Relaxed point defects in Ca3CdO4 (Cmmm)

Each is one defect in a periodic cell, named by the atoms that it adds and removes. Nearby atoms may have rearranged, and its site needn't be the most stable one. Unless it was free, the lattice is the bulk crystal's, which may come from another functional.

One O vacancy (Ca24Cd8O31, charge +2), loosely relaxed in r2SCAN+rVV10:
63
Lattice="-6.6924 0 6.743 -6.6924 0 -6.743 0 -9.5047 0" pbc="T T T"
O -6.671 -2.309 -6.722
O -8.284 -9.501 -5.059
Ca -5.038 -6.985 -5.058
O -8.351 -4.749 -5.061
Ca -5.034 -2.513 -5.06
O -6.672 -7.189 -3.396
O -3.372 -7.153 -3.398
O -10.032 -7.122 -3.366
O -10.03 -2.374 -3.366
O -6.67 -2.31 -3.398
Ca -6.802 -9.502 -3.274
Cd -3.261 -9.501 -3.279
Cd -6.72 -4.749 -3.343
O -5.029 -9.5 -1.757
O -8.344 -9.501 -1.683
Ca -8.363 -7.105 -1.686
Ca -5.021 -7.123 -1.685
O -11.699 -4.749 -1.666
O -8.388 -4.749 -1.685
O -5.007 -4.748 -1.712
O -1.696 -4.749 -1.692
Ca -8.36 -2.392 -1.686
Ca -5.021 -2.373 -1.685
O -11.721 -9.501 -1.62
Cd -9.955 -9.501 -0.096
Ca -0.11 -9.501 -0.101
Ca -6.68 -9.502 0.008
Cd -3.366 -9.5 0.027
O -13.363 -7.188 0.02
O -10.066 -7.153 0.023
O -6.698 -7.158 -0.008
O -3.34 -7.121 -0.009
Ca -10.017 -4.748 -0.017
Cd -6.679 -4.747 0.01
Ca -3.354 -4.748 0.004
O -3.339 -2.374 -0.01
O -10.063 -2.343 0.022
O -6.696 -2.339 -0.006
O -8.416 -9.502 1.683
O -5.044 -9.501 1.683
Ca -8.363 -7.122 1.683
Ca -5.021 -7.115 1.684
Ca -1.677 -7.127 1.684
O -11.683 -4.749 1.683
O -8.394 -4.749 1.683
O -4.998 -4.749 1.683
Ca -8.361 -2.377 1.683
Ca -5.018 -2.383 1.684
Ca -1.677 -2.372 1.683
Cd -3.368 -9.5 3.34
O -10.063 -2.344 3.344
Ca -6.681 -9.502 3.358
O -6.699 -7.158 3.374
Ca -10.018 -4.748 3.383
Cd -6.679 -4.748 3.355
Ca -3.353 -4.748 3.362
O -6.697 -2.339 3.374
O -8.343 -9.502 5.05
Ca -8.363 -7.106 5.054
Ca -5.022 -7.124 5.05
Ca -8.362 -2.392 5.053
Ca -5.021 -2.374 5.052
Cd -6.72 -4.749 6.708

One O vacancy (Ca24Cd8O31), loosely relaxed in r2SCAN+rVV10:
63
Lattice="-6.6924 0 6.743 -6.6924 0 -6.743 0 -9.5047 0" pbc="T T T"
O -8.301 -9.501 -5.058
Ca -5.019 -7.037 -5.058
O -6.684 -7.17 -3.383
O -10.029 -7.102 -3.37
Ca -10.035 -4.749 -3.372
O -10.03 -2.395 -3.369
O -6.684 -2.329 -3.383
Cd -10.048 -9.5 -3.342
Ca -6.76 -9.501 -3.299
Cd -6.707 -4.747 -3.348
O -8.378 -9.502 -1.662
O -5.056 -9.5 -1.695
Ca -11.705 -7.131 -1.683
Ca -8.375 -7.132 -1.667
Ca -5.012 -7.131 -1.694
O -8.374 -4.75 -1.694
O -11.696 -4.749 -1.679
O -5.004 -4.748 -1.697
O -1.682 -4.748 -1.682
Ca -11.704 -2.365 -1.682
Ca -8.377 -2.364 -1.665
Ca -5.012 -2.365 -1.695
Ca -6.688 -9.502 0.006
Cd -3.354 -9.5 -0.036
O -13.374 -7.169 0.008
O -10.039 -7.063 0.002
O -6.682 -7.14 -0.006
O -3.337 -7.101 -0.006
Ca -10.012 -4.748 -0.01
Cd -6.675 -4.747 0.003
Ca -3.344 -4.748 -0.005
O -10.039 -2.437 0.003
O -6.682 -2.357 -0.005
O -3.338 -2.394 -0.006
O -13.377 -2.329 0.007
Cd -10.189 -9.499 0.206
O -8.228 -9.502 1.684
O -4.998 -9.501 1.683
Ca -8.358 -7.138 1.683
Ca -5.01 -7.127 1.684
Ca -1.672 -7.133 1.684
O -8.36 -4.75 1.683
O -11.7 -4.749 1.683
O -4.981 -4.749 1.684
O -1.67 -4.75 1.683
Ca -11.713 -2.462 1.682
Ca -8.358 -2.363 1.684
Ca -5.01 -2.371 1.684
Ca -1.673 -2.365 1.683
Cd -10.195 -9.502 3.148
Ca -6.688 -9.501 3.361
O -10.038 -7.061 3.365
O -6.682 -7.139 3.372
Ca -10.013 -4.75 3.377
Cd -6.676 -4.747 3.363
O -10.039 -2.435 3.364
O -6.683 -2.357 3.373
O -8.375 -9.5 5.03
Ca -8.375 -7.135 5.033
Ca -8.378 -2.364 5.033
O -5.056 -9.5 5.063
Ca -6.761 -9.503 6.668
Cd -6.707 -4.749 6.714

One O vacancy (Ca24Cd8O31, charge +1, atomic moments summing to 0.4 μB), loosely relaxed in r2SCAN+rVV10:
63
Lattice="-6.6924 0 6.743 -6.6924 0 -6.743 0 -9.5047 0" pbc="T T T"
O -6.686 -7.171 -6.738
O -8.313 -9.497 -5.067
Ca -5.032 -7.032 -5.064
Ca -5.029 -2.461 -5.065
O -6.687 -7.173 -3.392
Cd -6.717 -4.744 -3.358
O -6.685 -2.319 -3.393
Ca -6.776 -9.498 -3.306
O -8.372 -9.499 -1.678
O -5.048 -9.497 -1.724
Ca -8.371 -7.112 -1.686
Ca -5.025 -7.123 -1.696
O -11.704 -4.746 -1.684
O -8.387 -4.747 -1.693
O -5.011 -4.746 -1.708
O -1.697 -4.745 -1.699
Ca -8.372 -2.38 -1.686
Ca -5.024 -2.368 -1.696
Ca -0.082 -9.499 -0.08
Cd -10.032 -9.494 -0.007
Ca -6.691 -9.497 0.001
Cd -3.37 -9.495 -0.007
O -10.053 -7.104 0.005
O -6.695 -7.145 -0.011
O -3.347 -7.106 -0.012
Ca -10.028 -4.744 -0.017
Cd -6.685 -4.742 -0.004
Ca -3.352 -4.744 -0.008
O -10.052 -2.384 0.006
O -3.347 -2.381 -0.012
O -13.378 -2.318 0.005
O -6.695 -2.343 -0.012
O -8.34 -9.499 1.676
O -5.035 -9.498 1.674
Ca -8.364 -7.121 1.677
Ca -5.022 -7.118 1.68
Ca -1.679 -7.125 1.679
O -11.702 -4.747 1.675
O -8.384 -4.746 1.676
O -4.996 -4.746 1.676
O -1.674 -4.745 1.676
Ca -8.363 -2.372 1.677
Ca -5.022 -2.374 1.678
Ca -1.678 -2.365 1.678
Ca -6.688 -9.499 3.349
O -10.052 -7.104 3.35
O -10.051 -2.383 3.35
Cd -10.03 -9.495 3.357
Cd -3.37 -9.496 3.355
O -6.698 -7.147 3.368
O -3.346 -7.107 3.37
Ca -10.031 -4.745 3.368
Cd -6.685 -4.744 3.351
Ca -3.351 -4.745 3.362
O -3.346 -2.382 3.368
O -6.697 -2.344 3.369
O -8.369 -9.497 5.031
Ca -8.374 -7.111 5.043
Ca -8.373 -2.381 5.044
O -5.05 -9.498 5.076
Ca -5.024 -7.122 5.052
Ca -5.023 -2.369 5.052
Cd -6.718 -4.744 6.707

One O vacancy (Ca24Cd8O31, charge +2), relaxed in HSE06:
63
Lattice="-6.6924 0 6.743 -6.6924 0 -6.743 0 -9.5047 0" pbc="T T T"
O -6.669 -7.187 -6.718
O -6.669 -2.309 -6.717
O -8.281 -9.501 -5.06
Ca -5.04 -6.961 -5.059
O -8.35 -4.749 -5.06
Ca -5.04 -2.537 -5.06
O -6.669 -7.188 -3.402
O -3.377 -7.161 -3.404
O -10.033 -7.126 -3.365
O -10.033 -2.372 -3.365
O -6.669 -2.31 -3.402
O -3.378 -2.336 -3.404
Ca -6.812 -9.501 -3.268
Cd -3.24 -9.501 -3.256
Cd -6.718 -4.748 -3.345
O -5.029 -9.501 -1.764
O -8.336 -9.501 -1.688
Ca -8.362 -7.101 -1.687
Ca -5.025 -7.126 -1.687
O -11.701 -4.749 -1.666
O -8.383 -4.749 -1.69
O -5.009 -4.749 -1.711
O -1.69 -4.749 -1.687
Ca -8.362 -2.396 -1.687
Ca -5.026 -2.371 -1.687
O -11.721 -9.501 -1.613
Cd -9.932 -9.501 -0.121
Ca -0.12 -9.501 -0.109
Ca -6.674 -9.501 0.013
Cd -3.366 -9.501 0.025
O -10.07 -7.161 0.027
O -6.699 -7.154 -0.007
O -3.341 -7.125 -0.01
Ca -10.013 -4.748 -0.022
Cd -6.681 -4.748 0.009
Ca -3.354 -4.748 0.004
O -3.341 -2.371 -0.011
O -10.07 -2.336 0.027
O -6.7 -2.343 -0.007
O -8.425 -9.501 1.684
O -5.035 -9.501 1.683
Ca -8.363 -7.121 1.683
Ca -5.021 -7.116 1.683
Ca -1.676 -7.129 1.683
O -11.681 -4.749 1.683
O -8.394 -4.749 1.684
O -5.003 -4.749 1.683
Ca -8.364 -2.376 1.683
Ca -5.021 -2.382 1.683
Ca -1.677 -2.369 1.683
Cd -3.367 -9.501 3.342
Ca -6.674 -9.501 3.353
O -6.7 -7.154 3.373
Ca -10.014 -4.748 3.389
Cd -6.681 -4.748 3.357
Ca -3.354 -4.748 3.363
O -6.7 -2.343 3.374
O -8.336 -9.501 5.054
Ca -8.362 -7.101 5.054
Ca -5.025 -7.126 5.053
Ca -8.363 -2.396 5.054
Ca -5.026 -2.372 5.053
Cd -6.718 -4.749 6.711

One O vacancy (Ca24Cd8O31, charge +1, atomic moments summing to 0.4 μB), relaxed in HSE06:
63
Lattice="-6.6924 0 6.743 -6.6924 0 -6.743 0 -9.5047 0" pbc="T T T"
O -8.308 -9.497 -5.065
Ca -5.031 -7.011 -5.066
Ca -5.03 -2.48 -5.067
O -6.684 -7.171 -3.395
Cd -6.714 -4.743 -3.36
O -6.683 -2.319 -3.396
Ca -6.787 -9.496 -3.293
O -8.369 -9.498 -1.678
O -5.048 -9.498 -1.726
Ca -8.374 -7.109 -1.686
Ca -5.025 -7.123 -1.695
O -11.705 -4.746 -1.681
O -8.383 -4.746 -1.698
O -5.013 -4.746 -1.707
O -1.691 -4.745 -1.69
Ca -8.375 -2.381 -1.687
Ca -5.025 -2.367 -1.696
Ca -0.095 -9.498 -0.096
Cd -10.018 -9.496 -0.021
Ca -6.688 -9.498 0.006
Cd -3.368 -9.496 -0.005
O -13.376 -7.171 0.006
O -10.058 -7.111 0.008
O -6.697 -7.143 -0.013
O -3.346 -7.111 -0.013
Ca -10.024 -4.744 -0.021
Cd -6.688 -4.744 -0.003
Ca -3.354 -4.745 -0.005
O -10.058 -2.38 0.007
O -3.346 -2.379 -0.013
O -13.376 -2.319 0.006
O -6.698 -2.348 -0.013
O -8.347 -9.498 1.677
O -5.03 -9.498 1.677
Ca -8.364 -7.12 1.677
Ca -5.024 -7.117 1.677
Ca -1.678 -7.126 1.676
O -11.697 -4.745 1.677
O -8.385 -4.746 1.678
O -5.003 -4.746 1.677
O -1.672 -4.745 1.677
Ca -8.365 -2.371 1.677
Ca -5.023 -2.373 1.677
Ca -1.679 -2.364 1.676
Ca -6.688 -9.497 3.349
O -10.058 -7.11 3.346
O -10.058 -2.379 3.346
Cd -10.018 -9.497 3.372
Cd -3.368 -9.497 3.357
O -6.698 -7.143 3.367
O -3.346 -7.111 3.367
Ca -10.025 -4.745 3.376
Cd -6.688 -4.744 3.355
Ca -3.354 -4.745 3.36
O -3.346 -2.379 3.367
O -6.698 -2.348 3.367
O -8.369 -9.497 5.032
Ca -8.375 -7.109 5.04
Ca -5.025 -7.123 5.049
Ca -8.375 -2.381 5.04
Ca -5.024 -2.368 5.048
O -5.048 -9.498 5.081
Cd -6.713 -4.744 6.713

One O vacancy (Ca24Cd8O31), relaxed in HSE06:
63
Lattice="-6.6924 0 6.743 -6.6924 0 -6.743 0 -9.5047 0" pbc="T T T"
O -8.3 -9.501 -5.059
O -8.362 -4.749 -5.06
O -6.683 -7.167 -3.384
O -10.03 -7.106 -3.371
Ca -10.036 -4.749 -3.373
O -10.03 -2.392 -3.37
O -6.682 -2.331 -3.385
Cd -10.049 -9.501 -3.342
Ca -6.77 -9.5 -3.292
Cd -6.706 -4.747 -3.349
O -8.377 -9.502 -1.666
O -5.054 -9.501 -1.698
Ca -11.704 -7.132 -1.681
Ca -8.378 -7.133 -1.665
Ca -5.012 -7.132 -1.695
O -8.372 -4.75 -1.698
O -11.698 -4.749 -1.681
O -5.005 -4.748 -1.695
O -1.679 -4.748 -1.679
Ca -11.704 -2.366 -1.682
Ca -8.379 -2.363 -1.664
Ca -5.011 -2.365 -1.696
Ca -6.687 -9.501 0.007
Cd -3.356 -9.501 -0.036
O -13.374 -7.167 0.009
O -10.04 -7.065 0.004
O -6.681 -7.136 -0.008
O -3.338 -7.106 -0.006
Ca -10.011 -4.748 -0.012
Cd -6.681 -4.748 0.002
Ca -3.343 -4.749 -0.003
O -10.04 -2.434 0.004
O -6.681 -2.362 -0.008
O -3.338 -2.392 -0.006
O -13.375 -2.331 0.008
Cd -10.177 -9.499 0.202
O -8.224 -9.501 1.684
O -4.996 -9.502 1.684
Ca -8.356 -7.137 1.683
Ca -5.013 -7.129 1.683
Ca -1.671 -7.133 1.683
Ca -11.711 -7.018 1.684
O -11.701 -4.748 1.683
O -8.361 -4.749 1.683
O -4.987 -4.749 1.683
Ca -11.71 -2.478 1.682
Ca -8.356 -2.36 1.683
Ca -5.012 -2.369 1.684
Ca -1.672 -2.365 1.683
Cd -10.182 -9.501 3.156
Ca -6.688 -9.501 3.361
O -10.04 -7.063 3.362
O -6.682 -7.136 3.375
Ca -10.011 -4.749 3.378
Cd -6.681 -4.748 3.364
O -10.04 -2.432 3.362
O -6.682 -2.361 3.375
O -8.375 -9.5 5.036
Ca -8.379 -7.135 5.031
Ca -8.379 -2.364 5.032
O -5.054 -9.501 5.066
Ca -6.769 -9.502 6.66
Cd -6.706 -4.749 6.716
